Relaxed structures from a DFT study of these cases:
- a single Ru adatom on θ-TaN(0001), with a full layer of NH in the places of the next N
- a 2-atom Ru cluster on θ-TaN(0001), with a full layer of NH in the places of the next N
- a 3-atom Ru cluster on θ-TaN(0001), with a full layer of NH in the places of the next N
- a 4-atom Ru cluster on θ-TaN(0001), with a full layer of NH in the places of the next N
- a 5-atom Ru cluster on θ-TaN(0001), with a full layer of NH in the places of the next N
- a 6-atom Ru cluster on θ-TaN(0001), with a full layer of NH in the places of the next N

They can include metastable forms and reference structures, such as a clean host or a free molecule. Learned potentials proposed many of the starting structures, and made any amorphous part.

A slab (H12N48Ru4Ta48, net moment 3.1 μB), relaxed in r2SCAN+rVV10 with the first 36 atoms held:
112
Lattice="10.1499 0 0 -5.0749 8.79 0 0 0 29.4" pbc="T T F"
Ta 0 0 2
Ta 5.075 0 2
Ta 2.537 1.465 2
Ta 7.612 1.465 2
Ta 0 2.93 2
Ta 5.075 2.93 2
Ta -2.538 4.395 2
Ta 2.537 4.395 2
Ta 0 5.86 2
Ta 5.075 5.86 2
Ta -2.538 7.325 2
Ta 2.537 7.325 2
N 3.383 0 3.44
N 8.458 0 3.44
N 0.846 1.465 3.44
N 5.921 1.465 3.44
N -1.692 2.93 3.44
N 3.383 2.93 3.44
N 0.846 4.395 3.44
N 5.921 4.395 3.44
N -1.692 5.86 3.44
N 3.383 5.86 3.44
N -4.229 7.325 3.44
N 0.846 7.325 3.44
Ta 0 0 4.88
Ta 5.075 0 4.88
Ta 2.537 1.465 4.88
Ta 7.612 1.465 4.88
Ta 0 2.93 4.88
Ta 5.075 2.93 4.88
Ta -2.538 4.395 4.88
Ta 2.537 4.395 4.88
Ta 0 5.86 4.88
Ta 5.075 5.86 4.88
Ta -2.538 7.325 4.88
Ta 2.537 7.325 4.88
N 3.383 0 6.312
N 8.458 0 6.315
N 0.845 1.465 6.314
N 5.92 1.465 6.316
N -1.692 2.93 6.314
N 3.384 2.931 6.315
N 0.846 4.395 6.316
N 5.92 4.395 6.315
N -1.692 5.859 6.314
N 3.384 5.86 6.314
N -4.23 7.325 6.315
N 0.846 7.325 6.314
Ta 0.003 0 7.771
Ta 2.538 1.465 7.766
Ta 7.612 1.463 7.77
Ta 0 2.932 7.77
Ta 5.074 2.929 7.769
Ta 2.535 4.398 7.771
Ta 7.611 4.393 7.77
Ta -0.002 5.863 7.769
Ta 5.075 5.861 7.771
Ta -2.535 7.324 7.766
Ta 2.538 7.326 7.77
Ta -0.002 8.788 7.766
N 3.392 0.002 9.174
N 0.855 1.467 9.175
N 5.915 1.454 9.184
N 3.375 2.927 9.176
N 8.454 2.928 9.176
N 0.843 4.399 9.175
N 5.921 4.39 9.177
N -1.696 5.858 9.173
N 3.38 5.868 9.177
N -4.224 7.325 9.174
N 0.842 7.336 9.184
N 3.387 8.786 9.179
Ta 2.545 1.48 10.627
Ta 7.596 1.453 10.635
Ta 0.007 2.948 10.637
Ta 5.072 2.913 10.639
Ta 2.516 4.405 10.647
Ta 7.609 4.39 10.645
Ta -0.013 5.864 10.641
Ta 5.088 5.875 10.639
Ta -2.528 7.311 10.632
Ta 2.538 7.336 10.636
Ta 5.066 0.001 10.653
Ta -5.05 8.776 10.65
N 8.472 0.012 11.868
N 0.836 1.474 11.876
N 5.923 1.486 11.912
N 3.387 2.948 11.867
N 8.461 2.909 11.867
N 0.843 4.394 11.876
N 5.905 4.393 11.871
N -1.696 5.843 11.872
N 3.393 5.854 11.87
N -4.225 7.319 11.877
N 0.85 7.303 11.923
N -1.715 8.759 11.996
H 2.596 0.213 12.634
H 8.461 0.028 12.881
H 0.802 1.53 12.889
H 6.131 1.723 12.884
H -1.666 2.896 12.88
H 3.368 2.893 12.887
H 0.851 4.356 12.888
H 5.88 4.405 12.884
H 3.426 5.833 12.882
H -1.774 5.923 12.891
H 1.101 7.021 12.874
H 5.939 7.285 12.89
Ru -0.305 8.713 13.506
Ru -0.987 7.065 14.909
Ru 4.187 1.463 15.013
Ru -1.617 8.599 16.377

A slab (H12N48Ru4Ta48), relaxed in RPBE with the first 36 atoms held:
112
Lattice="10.1499 0 0 -5.0749 8.79 0 0 0 29.4" pbc="T T F"
Ta 0 0 2
Ta 5.075 0 2
Ta 2.537 1.465 2
Ta 7.612 1.465 2
Ta 0 2.93 2
Ta 5.075 2.93 2
Ta -2.538 4.395 2
Ta 2.537 4.395 2
Ta 0 5.86 2
Ta 5.075 5.86 2
Ta -2.538 7.325 2
Ta 2.537 7.325 2
N 3.383 0 3.44
N 8.458 0 3.44
N 0.846 1.465 3.44
N 5.921 1.465 3.44
N -1.692 2.93 3.44
N 3.383 2.93 3.44
N 0.846 4.395 3.44
N 5.921 4.395 3.44
N -1.692 5.86 3.44
N 3.383 5.86 3.44
N -4.229 7.325 3.44
N 0.846 7.325 3.44
Ta 0 0 4.88
Ta 5.075 0 4.88
Ta 2.537 1.465 4.88
Ta 7.612 1.465 4.88
Ta 0 2.93 4.88
Ta 5.075 2.93 4.88
Ta -2.538 4.395 4.88
Ta 2.537 4.395 4.88
Ta 0 5.86 4.88
Ta 5.075 5.86 4.88
Ta -2.538 7.325 4.88
Ta 2.537 7.325 4.88
N 3.383 0.001 6.334
N 8.458 0 6.336
N 0.846 1.465 6.336
N 5.921 1.466 6.335
N -1.691 2.93 6.336
N 3.383 2.93 6.336
N 0.846 4.394 6.335
N 5.92 4.395 6.336
N -1.692 5.86 6.334
N 3.383 5.86 6.336
N 0.846 7.325 6.335
N 5.919 7.325 6.335
Ta -0.001 0 7.815
Ta 5.075 0.001 7.813
Ta 2.537 1.465 7.815
Ta 7.613 1.465 7.815
Ta 0 2.929 7.815
Ta 5.075 2.931 7.815
Ta -2.538 4.395 7.814
Ta 2.538 4.394 7.815
Ta 0 5.859 7.812
Ta 5.074 5.86 7.815
Ta -2.539 7.325 7.812
Ta 2.538 7.325 7.815
N 8.457 0 9.241
N 0.847 1.464 9.241
N 5.921 1.465 9.24
N -1.691 2.931 9.241
N 3.384 2.929 9.242
N 0.845 4.396 9.239
N 5.921 4.396 9.241
N -1.691 5.862 9.237
N 3.381 5.86 9.242
N -4.229 7.325 9.24
N 0.844 7.325 9.238
N -1.691 8.789 9.238
Ta 5.076 0.001 10.721
Ta 10.148 -0.001 10.729
Ta 2.539 1.463 10.729
Ta 7.614 1.467 10.728
Ta 0.001 2.928 10.729
Ta 5.076 2.932 10.729
Ta -2.537 4.396 10.725
Ta 2.538 4.393 10.729
Ta 0 5.86 10.721
Ta 5.072 5.86 10.729
Ta -2.538 7.325 10.719
Ta 2.535 7.325 10.728
N 8.456 0 11.984
N 0.846 1.462 11.985
N 5.921 1.465 11.981
N -1.69 2.932 11.982
N 3.385 2.929 11.985
N 0.845 4.394 11.98
N 5.923 4.398 11.984
N -1.692 5.862 11.972
N 3.381 5.86 11.985
N -4.228 7.324 11.98
N 0.843 7.324 11.976
N -1.69 8.787 11.975
H 5.903 1.435 12.999
H 0.852 1.455 13.003
H 3.387 2.923 13.003
H -1.687 2.953 13
H 0.813 4.44 12.999
H 5.943 4.406 13.002
H -1.681 5.886 12.995
H 3.366 5.864 13.003
H -4.184 7.32 12.998
H 0.799 7.319 12.999
H -1.659 8.734 12.998
H 3.372 8.782 13.002
Ru -1.656 8.223 15.931
Ru -2.162 5.995 16.008
Ru 0.501 7.728 15.989
Ru -0.005 5.502 16.061

A slab (H12N48Ru4Ta48, net moment 9.4 μB), relaxed in r2SCAN+rVV10 with the first 36 atoms held:
112
Lattice="10.1499 0 0 -5.0749 8.79 0 0 0 29.4" pbc="T T F"
Ta 0 0 2
Ta 5.075 0 2
Ta 2.537 1.465 2
Ta 7.612 1.465 2
Ta 0 2.93 2
Ta 5.075 2.93 2
Ta -2.538 4.395 2
Ta 2.537 4.395 2
Ta 0 5.86 2
Ta 5.075 5.86 2
Ta -2.538 7.325 2
Ta 2.537 7.325 2
N 3.383 0 3.44
N 8.458 0 3.44
N 0.846 1.465 3.44
N 5.921 1.465 3.44
N -1.692 2.93 3.44
N 3.383 2.93 3.44
N 0.846 4.395 3.44
N 5.921 4.395 3.44
N -1.692 5.86 3.44
N 3.383 5.86 3.44
N -4.229 7.325 3.44
N 0.846 7.325 3.44
Ta 0 0 4.88
Ta 5.075 0 4.88
Ta 2.537 1.465 4.88
Ta 7.612 1.465 4.88
Ta 0 2.93 4.88
Ta 5.075 2.93 4.88
Ta -2.538 4.395 4.88
Ta 2.537 4.395 4.88
Ta 0 5.86 4.88
Ta 5.075 5.86 4.88
Ta -2.538 7.325 4.88
Ta 2.537 7.325 4.88
N 3.386 0 6.311
N 0.845 1.464 6.311
N 5.918 1.468 6.316
N -1.693 2.932 6.311
N 3.384 2.933 6.32
N 0.848 4.397 6.319
N 5.918 4.398 6.321
N -1.688 5.86 6.316
N 3.383 5.86 6.323
N 0.849 7.324 6.321
N 5.918 7.32 6.317
N 3.38 8.785 6.317
Ta 5.079 0.001 7.766
Ta 2.538 1.465 7.756
Ta 7.61 1.466 7.762
Ta -0.001 2.931 7.756
Ta 5.073 2.937 7.775
Ta -2.539 4.399 7.766
Ta 2.54 4.399 7.777
Ta 0.007 5.862 7.774
Ta 5.069 5.859 7.787
Ta -2.536 7.323 7.762
Ta 2.539 7.32 7.786
Ta 5.071 8.785 7.761
N 3.387 0.003 9.162
N 0.837 1.452 9.158
N 5.906 1.482 9.179
N -1.689 2.936 9.163
N 3.381 2.929 9.176
N 0.846 4.395 9.174
N 5.917 4.406 9.196
N -1.67 5.856 9.179
N 3.381 5.854 9.221
N 0.856 7.328 9.194
N 5.919 7.318 9.178
N 3.377 8.787 9.178
Ta 0.001 0.005 10.626
Ta 5.086 0.019 10.624
Ta 2.513 1.431 10.606
Ta 7.602 1.482 10.618
Ta -0.014 2.897 10.606
Ta -2.523 4.416 10.624
Ta -2.519 7.323 10.619
Ta 5.075 2.932 10.677
Ta 2.484 4.297 10.651
Ta 0.006 5.862 10.674
Ta 5.096 5.906 10.696
Ta 2.565 7.366 10.695
N 8.457 0.087 11.867
N 0.839 1.457 11.86
N 5.928 1.464 11.877
N -1.693 2.939 11.858
N -1.693 5.867 11.876
N -4.161 7.366 11.87
N -1.683 8.787 11.858
N 3.382 2.815 11.955
N 0.77 4.357 11.963
N 5.969 4.388 11.975
N 0.816 7.357 11.972
N 3.67 6.399 12.409
H 3.106 2.276 12.778
H 0.459 3.831 12.786
H 8.414 0.167 12.876
H 0.818 1.417 12.872
H 5.912 1.485 12.889
H 8.458 2.897 12.871
H 6.465 4.322 12.862
Ru 4.04 4.476 12.926
H -1.67 5.864 12.888
H -4.076 7.363 12.879
H 0.52 7.747 12.866
H -1.716 8.766 12.871
Ru 1.861 5.728 12.985
H 4.048 7.098 13.041
Ru 3.744 4.171 15.182
Ru 1.839 5.358 15.178

A slab (H12N48Ru4Ta48, net moment 3.1 μB), relaxed in RPBE with the first 36 atoms held:
112
Lattice="10.1499 0 0 -5.0749 8.79 0 0 0 29.4" pbc="T T F"
Ta 0 0 2
Ta 5.075 0 2
Ta 2.537 1.465 2
Ta 7.612 1.465 2
Ta 0 2.93 2
Ta 5.075 2.93 2
Ta -2.538 4.395 2
Ta 2.537 4.395 2
Ta 0 5.86 2
Ta 5.075 5.86 2
Ta -2.538 7.325 2
Ta 2.537 7.325 2
N 3.383 0 3.44
N 8.458 0 3.44
N 0.846 1.465 3.44
N 5.921 1.465 3.44
N -1.692 2.93 3.44
N 3.383 2.93 3.44
N 0.846 4.395 3.44
N 5.921 4.395 3.44
N -1.692 5.86 3.44
N 3.383 5.86 3.44
N -4.229 7.325 3.44
N 0.846 7.325 3.44
Ta 0 0 4.88
Ta 5.075 0 4.88
Ta 2.537 1.465 4.88
Ta 7.612 1.465 4.88
Ta 0 2.93 4.88
Ta 5.075 2.93 4.88
Ta -2.538 4.395 4.88
Ta 2.537 4.395 4.88
Ta 0 5.86 4.88
Ta 5.075 5.86 4.88
Ta -2.538 7.325 4.88
Ta 2.537 7.325 4.88
N 3.385 0 6.332
N 0.845 1.464 6.333
N 5.919 1.468 6.337
N -1.693 2.932 6.332
N 3.384 2.933 6.34
N 0.848 4.397 6.34
N 5.919 4.398 6.342
N -1.688 5.86 6.338
N 3.383 5.86 6.343
N 0.849 7.325 6.342
N 5.918 7.32 6.339
N 3.38 8.786 6.339
Ta 5.078 0.002 7.811
Ta 2.538 1.466 7.801
Ta 7.61 1.465 7.807
Ta 0 2.931 7.801
Ta 5.074 2.937 7.818
Ta -2.538 4.399 7.811
Ta 2.54 4.4 7.819
Ta 0.006 5.863 7.818
Ta 5.07 5.859 7.829
Ta -2.536 7.323 7.807
Ta 2.538 7.32 7.829
Ta 5.071 8.784 7.807
N 3.383 0.006 9.229
N 0.839 1.454 9.227
N 5.907 1.484 9.245
N -1.686 2.933 9.229
N 3.381 2.931 9.241
N 0.847 4.393 9.241
N -1.669 5.858 9.245
N 5.918 7.316 9.246
N 3.376 8.783 9.246
N 5.918 4.404 9.261
N 3.381 5.856 9.27
N 0.855 7.327 9.261
Ta 5.082 0.018 10.71
Ta 2.519 1.441 10.695
Ta 7.604 1.477 10.704
Ta -0.011 2.902 10.695
Ta 2.495 4.322 10.739
Ta -2.526 4.41 10.71
Ta -2.523 7.324 10.704
Ta 5.074 8.789 10.712
Ta 5.069 2.938 10.764
Ta 0.01 5.859 10.764
Ta 5.08 5.89 10.792
Ta 2.561 7.345 10.792
N 3.389 0.001 11.965
N 8.457 0.078 11.98
N 0.84 1.456 11.968
N 5.928 1.464 11.982
N -1.694 2.935 11.965
N -1.696 5.866 11.982
N -4.162 7.363 11.98
N 3.392 2.87 12.09
N 0.79 4.372 12.09
N 5.972 4.388 12.079
N 0.814 7.366 12.079
N 3.679 6.372 12.571
H 3.066 2.306 12.886
H 0.464 3.808 12.886
H 8.419 0.166 12.993
H 0.808 1.4 12.984
H 5.924 1.478 13
H 8.447 2.896 12.983
H 6.425 4.349 12.997
H -1.683 5.87 13
H -4.066 7.374 12.993
H 0.553 7.74 12.997
H -1.717 8.764 12.983
Ru 4.027 4.479 13.183
Ru 1.866 5.727 13.184
H 4.079 7.065 13.21
Ru 3.834 4.381 15.456
Ru 1.87 5.507 15.456

A slab (H12N48Ru5Ta48, net moment 3.8 μB), relaxed in PBEsol with the first 36 atoms held:
113
Lattice="10.1499 0 0 -5.0749 8.79 0 0 0 29.4" pbc="T T F"
Ta 0 0 2
Ta 5.075 0 2
Ta 2.537 1.465 2
Ta 7.612 1.465 2
Ta 0 2.93 2
Ta 5.075 2.93 2
Ta -2.538 4.395 2
Ta 2.537 4.395 2
Ta 0 5.86 2
Ta 5.075 5.86 2
Ta -2.538 7.325 2
Ta 2.537 7.325 2
N 3.383 0 3.44
N 8.458 0 3.44
N 0.846 1.465 3.44
N 5.921 1.465 3.44
N -1.692 2.93 3.44
N 3.383 2.93 3.44
N 0.846 4.395 3.44
N 5.921 4.395 3.44
N -1.692 5.86 3.44
N 3.383 5.86 3.44
N -4.229 7.325 3.44
N 0.846 7.325 3.44
Ta 0 0 4.88
Ta 5.075 0 4.88
Ta 2.537 1.465 4.88
Ta 7.612 1.465 4.88
Ta 0 2.93 4.88
Ta 5.075 2.93 4.88
Ta -2.538 4.395 4.88
Ta 2.537 4.395 4.88
Ta 0 5.86 4.88
Ta 5.075 5.86 4.88
Ta -2.538 7.325 4.88
Ta 2.537 7.325 4.88
N 3.382 0.002 6.312
N 8.46 0.001 6.31
N 0.846 1.468 6.315
N 5.919 1.464 6.313
N -1.688 2.929 6.312
N 3.384 2.929 6.313
N 0.844 4.395 6.314
N 5.919 4.391 6.312
N -1.692 5.859 6.309
N 3.384 5.86 6.309
N -4.231 7.326 6.309
N 0.844 7.326 6.312
Ta -2.539 7.327 7.748
Ta 2.535 7.326 7.75
Ta 0.003 0.005 7.758
Ta 5.069 0.001 7.76
Ta 2.537 1.469 7.763
Ta 7.613 1.463 7.756
Ta 0.002 2.934 7.764
Ta 5.075 2.924 7.762
Ta 2.538 4.394 7.753
Ta 7.614 4.389 7.753
Ta -0.004 5.862 7.753
Ta 5.076 5.857 7.752
N 3.376 0.005 9.161
N 8.462 0 9.158
N 0.844 1.492 9.189
N 5.913 1.454 9.18
N -1.677 2.924 9.177
N 3.392 2.936 9.174
N 0.836 4.397 9.179
N 5.919 4.37 9.175
N -1.698 5.85 9.154
N 3.383 5.859 9.156
N 0.837 7.333 9.17
N 5.916 7.324 9.157
Ta 0 0.007 10.626
Ta 2.524 1.487 10.636
Ta 7.627 1.452 10.601
Ta 2.56 4.401 10.598
Ta 7.613 4.378 10.597
Ta -0.002 5.871 10.625
Ta 5.082 5.852 10.608
Ta -2.555 7.298 10.59
Ta 2.554 7.322 10.593
Ta -0.034 8.778 10.636
Ta 5.082 2.921 10.66
Ta 0.025 2.957 10.686
N 3.393 5.87 11.848
N 5.919 1.406 11.943
N 5.934 4.41 11.866
N -1.754 5.887 11.914
N 5.903 7.324 11.859
N 0.867 7.36 11.918
N 3.379 8.774 11.855
N 3.245 0.011 11.969
N 0.831 1.427 11.973
N 3.349 2.927 11.975
N 8.333 2.9 11.965
N 0.868 4.51 11.969
H -2.708 8.307 12.37
H 1.764 4.829 12.496
H 6.67 1.169 12.629
H 1.622 7.498 12.629
H -2.219 5.359 12.689
H 7.68 3.026 12.772
H 2.829 3.246 12.827
H 1.315 1.186 12.868
H 5.897 4.431 12.893
H 3.453 5.887 12.871
H 5.858 7.252 12.881
H 3.479 8.768 12.876
Ru -0.473 6.702 13.295
Ru 4.601 1.957 13.394
Ru -0.356 2.594 13.41
Ru -1.314 8.778 13.936
Ru 0.303 4.633 13.955

A slab (H12N48Ru5Ta48), relaxed in PBEsol with the first 36 atoms held:
113
Lattice="10.1499 0 0 -5.0749 8.79 0 0 0 29.4" pbc="T T F"
Ta 0 0 2
Ta 5.075 0 2
Ta 2.537 1.465 2
Ta 7.612 1.465 2
Ta 0 2.93 2
Ta 5.075 2.93 2
Ta -2.538 4.395 2
Ta 2.537 4.395 2
Ta 0 5.86 2
Ta 5.075 5.86 2
Ta -2.538 7.325 2
Ta 2.537 7.325 2
N 3.383 0 3.44
N 8.458 0 3.44
N 0.846 1.465 3.44
N 5.921 1.465 3.44
N -1.692 2.93 3.44
N 3.383 2.93 3.44
N 0.846 4.395 3.44
N 5.921 4.395 3.44
N -1.692 5.86 3.44
N 3.383 5.86 3.44
N -4.229 7.325 3.44
N 0.846 7.325 3.44
Ta 0 0 4.88
Ta 5.075 0 4.88
Ta 2.537 1.465 4.88
Ta 7.612 1.465 4.88
Ta 0 2.93 4.88
Ta 5.075 2.93 4.88
Ta -2.538 4.395 4.88
Ta 2.537 4.395 4.88
Ta 0 5.86 4.88
Ta 5.075 5.86 4.88
Ta -2.538 7.325 4.88
Ta 2.537 7.325 4.88
N 3.382 0 6.309
N 8.458 0 6.307
N 0.847 1.467 6.309
N 5.92 1.466 6.308
N -1.692 2.931 6.309
N 3.382 2.931 6.309
N 0.846 4.395 6.31
N 5.921 4.395 6.31
N -1.693 5.859 6.309
N 3.383 5.859 6.309
N -4.228 7.323 6.309
N 0.845 7.324 6.309
Ta -0.001 0 7.747
Ta 5.077 0 7.755
Ta 2.54 1.466 7.758
Ta 7.611 1.465 7.753
Ta -0.003 2.929 7.758
Ta 5.074 2.933 7.759
Ta 2.536 4.395 7.761
Ta 7.611 4.395 7.761
Ta -0.001 5.857 7.76
Ta 5.072 5.861 7.758
Ta -2.535 7.324 7.758
Ta 2.536 7.325 7.753
N 3.393 0 9.158
N 8.446 0 9.161
N 0.846 1.46 9.153
N 5.93 1.469 9.164
N 3.383 2.935 9.163
N 8.45 2.921 9.17
N 0.841 4.387 9.165
N 5.916 4.403 9.165
N -1.692 5.855 9.163
N 3.375 5.869 9.17
N -4.229 7.33 9.153
N 0.855 7.321 9.164
Ta 0.029 0 10.585
Ta 5.086 0 10.603
Ta 2.545 1.463 10.621
Ta 7.605 1.473 10.623
Ta -0.003 2.914 10.625
Ta 5.072 2.943 10.619
Ta 2.526 4.395 10.625
Ta 7.601 4.395 10.625
Ta -0.002 5.847 10.619
Ta 5.072 5.875 10.625
Ta -2.53 7.327 10.621
Ta 2.53 7.317 10.623
N 3.389 0 11.847
N 8.467 0 11.946
N 0.852 1.463 11.851
N 5.904 1.464 11.881
N -1.697 2.938 11.917
N 3.381 2.928 11.854
N 0.839 4.384 11.853
N 5.914 4.406 11.853
N -1.694 5.862 11.854
N 3.378 5.852 11.916
N -4.223 7.327 11.851
N 0.829 7.326 11.882
H 4.347 8.789 12.46
H 3.395 0 12.869
H 0.818 1.447 12.879
H 5.612 1.469 12.886
H 3.369 2.929 12.875
H -1.472 3.184 12.9
H 0.869 4.407 12.874
H 5.944 4.382 12.874
H 3.602 5.608 12.9
H -1.706 5.861 12.875
H 0.538 7.319 12.886
H 5.894 7.344 12.879
Ru 7.642 1.213 13.456
Ru 2.566 7.581 13.457
Ru 9.013 1.123 15.281
Ru 3.933 7.663 15.285
Ru 6.859 0.003 15.421

A slab (H12N48Ru5Ta48), relaxed in PBEsol with the first 36 atoms held:
113
Lattice="10.1499 0 0 -5.0749 8.79 0 0 0 29.4" pbc="T T F"
Ta 0 0 2
Ta 5.075 0 2
Ta 2.537 1.465 2
Ta 7.612 1.465 2
Ta 0 2.93 2
Ta 5.075 2.93 2
Ta -2.538 4.395 2
Ta 2.537 4.395 2
Ta 0 5.86 2
Ta 5.075 5.86 2
Ta -2.538 7.325 2
Ta 2.537 7.325 2
N 3.383 0 3.44
N 8.458 0 3.44
N 0.846 1.465 3.44
N 5.921 1.465 3.44
N -1.692 2.93 3.44
N 3.383 2.93 3.44
N 0.846 4.395 3.44
N 5.921 4.395 3.44
N -1.692 5.86 3.44
N 3.383 5.86 3.44
N -4.229 7.325 3.44
N 0.846 7.325 3.44
Ta 0 0 4.88
Ta 5.075 0 4.88
Ta 2.537 1.465 4.88
Ta 7.612 1.465 4.88
Ta 0 2.93 4.88
Ta 5.075 2.93 4.88
Ta -2.538 4.395 4.88
Ta 2.537 4.395 4.88
Ta 0 5.86 4.88
Ta 5.075 5.86 4.88
Ta -2.538 7.325 4.88
Ta 2.537 7.325 4.88
N 3.383 0.001 6.314
N 8.461 0 6.31
N 0.849 1.463 6.312
N 5.919 1.463 6.312
N 3.383 2.926 6.312
N 8.457 2.929 6.306
N 0.844 4.397 6.306
N 5.919 4.392 6.31
N -1.695 5.864 6.311
N 3.385 5.861 6.306
N -4.227 7.325 6.312
N 0.844 7.329 6.311
Ta 0 2.93 7.746
Ta 2.537 4.395 7.746
Ta 5.072 0.002 7.769
Ta 2.54 1.46 7.763
Ta 7.613 1.463 7.756
Ta 5.074 2.924 7.761
Ta 7.609 4.394 7.753
Ta -0.003 5.865 7.753
Ta 5.076 5.859 7.756
Ta -2.538 7.328 7.769
Ta 2.539 7.327 7.753
Ta -5.07 8.787 7.761
N 0.84 4.405 9.147
N 8.479 0.005 9.166
N 0.846 1.47 9.153
N 5.925 1.465 9.174
N -1.688 2.927 9.151
N 3.378 2.933 9.153
N 5.906 4.38 9.166
N -1.702 5.862 9.163
N 3.384 5.855 9.151
N 0.849 7.335 9.163
N 5.918 7.321 9.174
N -1.691 8.789 9.191
Ta 0.007 0.007 10.646
Ta 2.496 1.537 10.626
Ta 7.627 1.452 10.609
Ta 5.066 2.927 10.645
Ta -0.011 2.952 10.587
Ta 2.524 4.415 10.587
Ta 7.601 4.382 10.603
Ta 5.079 5.841 10.608
Ta -0.001 5.862 10.608
Ta -2.53 7.295 10.647
Ta 2.554 7.329 10.603
Ta 0.022 8.769 10.647
N 8.457 2.925 11.839
N 0.844 4.399 11.836
N -1.698 5.798 11.841
N 3.389 5.859 11.839
N 0.903 7.3 11.841
N 0.826 1.492 11.924
N 5.937 1.47 11.94
N 3.37 2.961 11.923
N 5.921 4.391 11.854
N 5.908 7.314 11.94
N 3.387 8.787 11.855
N -1.405 8.293 12.219
H 6.436 1.509 12.84
H 0.549 2.042 12.758
H 3.031 3.474 12.759
H 5.626 6.902 12.841
H -1.689 2.969 12.86
H 5.905 4.351 12.875
H 0.809 4.459 12.857
H -1.774 5.79 12.864
H 3.348 5.877 12.86
H 0.947 7.361 12.864
H -1.01 7.609 12.883
H 3.429 8.782 12.876
Ru 1.912 0.097 13.053
Ru 4.035 1.323 13.053
Ru 2.349 1.792 14.892
Ru 4.383 0.517 15.184
Ru -2.642 8.182 15.185

A slab (H12N48Ru5Ta48, net moment 1.8 μB), relaxed in PBEsol with the first 36 atoms held:
113
Lattice="10.1499 0 0 -5.0749 8.79 0 0 0 29.4" pbc="T T F"
Ta 0 0 2
Ta 5.075 0 2
Ta 2.537 1.465 2
Ta 7.612 1.465 2
Ta 0 2.93 2
Ta 5.075 2.93 2
Ta -2.538 4.395 2
Ta 2.537 4.395 2
Ta 0 5.86 2
Ta 5.075 5.86 2
Ta -2.538 7.325 2
Ta 2.537 7.325 2
N 3.383 0 3.44
N 8.458 0 3.44
N 0.846 1.465 3.44
N 5.921 1.465 3.44
N -1.692 2.93 3.44
N 3.383 2.93 3.44
N 0.846 4.395 3.44
N 5.921 4.395 3.44
N -1.692 5.86 3.44
N 3.383 5.86 3.44
N -4.229 7.325 3.44
N 0.846 7.325 3.44
Ta 0 0 4.88
Ta 5.075 0 4.88
Ta 2.537 1.465 4.88
Ta 7.612 1.465 4.88
Ta 0 2.93 4.88
Ta 5.075 2.93 4.88
Ta -2.538 4.395 4.88
Ta 2.537 4.395 4.88
Ta 0 5.86 4.88
Ta 5.075 5.86 4.88
Ta -2.538 7.325 4.88
Ta 2.537 7.325 4.88
N 3.385 0.004 6.315
N 8.454 0.002 6.309
N 0.849 1.467 6.309
N 5.921 1.464 6.316
N 3.382 2.93 6.315
N 8.454 2.928 6.314
N 0.849 4.392 6.31
N 5.921 4.396 6.314
N -1.694 5.86 6.307
N 3.384 5.856 6.314
N -4.229 7.323 6.307
N 0.846 7.329 6.309
Ta 10.148 0 7.743
Ta 0 5.859 7.743
Ta 5.077 0.001 7.767
Ta 2.537 1.467 7.767
Ta 7.609 1.462 7.768
Ta -0.005 2.928 7.754
Ta 5.075 2.93 7.75
Ta -2.537 4.396 7.759
Ta 2.536 4.39 7.768
Ta 5.076 5.861 7.759
Ta -2.534 7.331 7.751
Ta 2.538 7.32 7.754
N 5.932 4.414 9.149
N 3.392 0.015 9.177
N 0.844 1.477 9.155
N 5.93 1.451 9.162
N 3.367 2.931 9.162
N 8.445 2.927 9.179
N 0.847 4.38 9.157
N 3.387 5.847 9.179
N -1.702 5.863 9.15
N -4.221 7.318 9.15
N 0.856 7.33 9.155
N 3.369 8.784 9.157
Ta -0.033 2.926 10.599
Ta 5.086 2.95 10.554
Ta -0.001 5.858 10.565
Ta -2.524 7.349 10.593
Ta 2.55 7.294 10.599
Ta 5.073 8.788 10.565
Ta 7.605 1.424 10.693
Ta 2.499 1.492 10.681
Ta -2.53 4.424 10.651
Ta 2.506 4.368 10.693
Ta 5.096 5.881 10.651
Ta 0.042 8.771 10.681
N 0.773 1.433 11.827
N 0.771 4.427 11.829
N -1.639 5.897 11.822
N 0.854 7.246 11.827
N -4.224 7.39 11.822
N 3.448 8.741 11.829
N -1.666 2.944 11.97
N 3.382 5.889 11.97
N -1.705 8.767 11.965
N 6.218 4.91 12.269
N 6.243 0.92 12.418
N 2.75 2.937 12.418
Ru 4.355 1.684 12.664
H 0.756 1.361 12.845
Ru 6.473 2.91 12.787
Ru 4.358 4.131 12.788
H 0.751 4.503 12.848
H -1.563 5.83 12.841
H 0.8 7.196 12.845
H 5.829 7.422 12.841
H 3.524 8.762 12.848
H -1.235 2.973 12.902
H 6.643 5.646 12.86
H 3.192 6.277 12.902
H -1.949 8.345 12.869
H 6.639 0.249 13.082
H 1.971 2.944 13.082
Ru 6.025 4.576 14.808
Ru 4.94 2.697 14.891
